Relaxed structures from a DFT study of Mo on Cu's site in Cu (Fm-3m)

They can include metastable forms and reference structures, such as a clean host or a free molecule. Learned potentials proposed many of the starting structures, and made any amorphous part.

A periodic cell (Cu107Mo), relaxed in r2SCAN:
108
Lattice="0 0 10.7266 10.7266 0 0 0 10.7266 0" pbc="T T T"
Cu 0.002 0 0
Cu 3.574 0 0
Mo 7.151 0 0
Cu 1.788 1.789 0
Cu 5.333 1.819 0
Cu 8.97 1.819 0
Cu 0.013 3.588 0
Cu 3.563 3.588 0
Cu 7.151 3.577 0
Cu 1.788 5.363 0
Cu 5.362 5.363 0
Cu 8.94 5.363 0
Cu 0.013 7.138 0
Cu 3.563 7.138 0
Cu 7.151 7.149 0
Cu 1.788 8.938 0
Cu 5.333 8.908 0
Cu 8.97 8.908 0
Cu 1.788 0 1.789
Cu 5.333 0 1.819
Cu 8.97 0 1.819
Cu 0.009 1.794 1.794
Cu 3.566 1.794 1.794
Cu 7.151 1.819 1.819
Cu 1.788 3.579 1.791
Cu 5.358 3.585 1.794
Cu 8.945 3.585 1.794
Cu 0.003 5.363 1.791
Cu 3.572 5.363 1.791
Cu 7.151 5.363 1.789
Cu 1.788 7.148 1.791
Cu 5.358 7.142 1.794
Cu 8.945 7.142 1.794
Cu 0.009 8.933 1.794
Cu 3.566 8.933 1.794
Cu 7.151 8.908 1.819
Cu 0.013 0 3.588
Cu 3.563 0 3.588
Cu 7.151 0 3.577
Cu 1.788 1.791 3.579
Cu 5.358 1.794 3.585
Cu 8.945 1.794 3.585
Cu 0.003 3.578 3.578
Cu 3.573 3.578 3.578
Cu 7.151 3.588 3.588
Cu 1.788 5.363 3.578
Cu 5.36 5.363 3.579
Cu 8.942 5.363 3.579
Cu 0.003 7.148 3.578
Cu 3.573 7.148 3.578
Cu 7.151 7.138 3.588
Cu 1.788 8.936 3.579
Cu 5.358 8.933 3.585
Cu 8.945 8.933 3.585
Cu 1.788 0 5.363
Cu 5.362 0 5.363
Cu 8.94 0 5.363
Cu 0.003 1.791 5.363
Cu 3.572 1.791 5.363
Cu 7.151 1.789 5.363
Cu 1.788 3.578 5.363
Cu 5.36 3.579 5.363
Cu 8.942 3.579 5.363
Cu 0.002 5.363 5.363
Cu 3.573 5.363 5.363
Cu 7.151 5.363 5.363
Cu 1.788 7.149 5.363
Cu 5.36 7.148 5.363
Cu 8.942 7.148 5.363
Cu 0.003 8.936 5.363
Cu 3.572 8.936 5.363
Cu 7.151 8.938 5.363
Cu 0.013 0 7.138
Cu 3.563 0 7.138
Cu 7.151 0 7.149
Cu 1.788 1.791 7.148
Cu 5.358 1.794 7.142
Cu 8.945 1.794 7.142
Cu 0.003 3.578 7.148
Cu 3.573 3.578 7.148
Cu 7.151 3.588 7.138
Cu 1.788 5.363 7.149
Cu 5.36 5.363 7.148
Cu 8.942 5.363 7.148
Cu 0.003 7.148 7.148
Cu 3.573 7.148 7.148
Cu 7.151 7.138 7.138
Cu 1.788 8.936 7.148
Cu 5.358 8.933 7.142
Cu 8.945 8.933 7.142
Cu 1.788 0 8.938
Cu 5.333 0 8.908
Cu 8.97 0 8.908
Cu 0.009 1.794 8.933
Cu 3.566 1.794 8.933
Cu 7.151 1.819 8.908
Cu 1.788 3.579 8.936
Cu 5.358 3.585 8.933
Cu 8.945 3.585 8.933
Cu 0.003 5.363 8.936
Cu 3.572 5.363 8.936
Cu 7.151 5.363 8.938
Cu 1.788 7.148 8.936
Cu 5.358 7.142 8.933
Cu 8.945 7.142 8.933
Cu 0.009 8.933 8.933
Cu 3.566 8.933 8.933
Cu 7.151 8.908 8.908
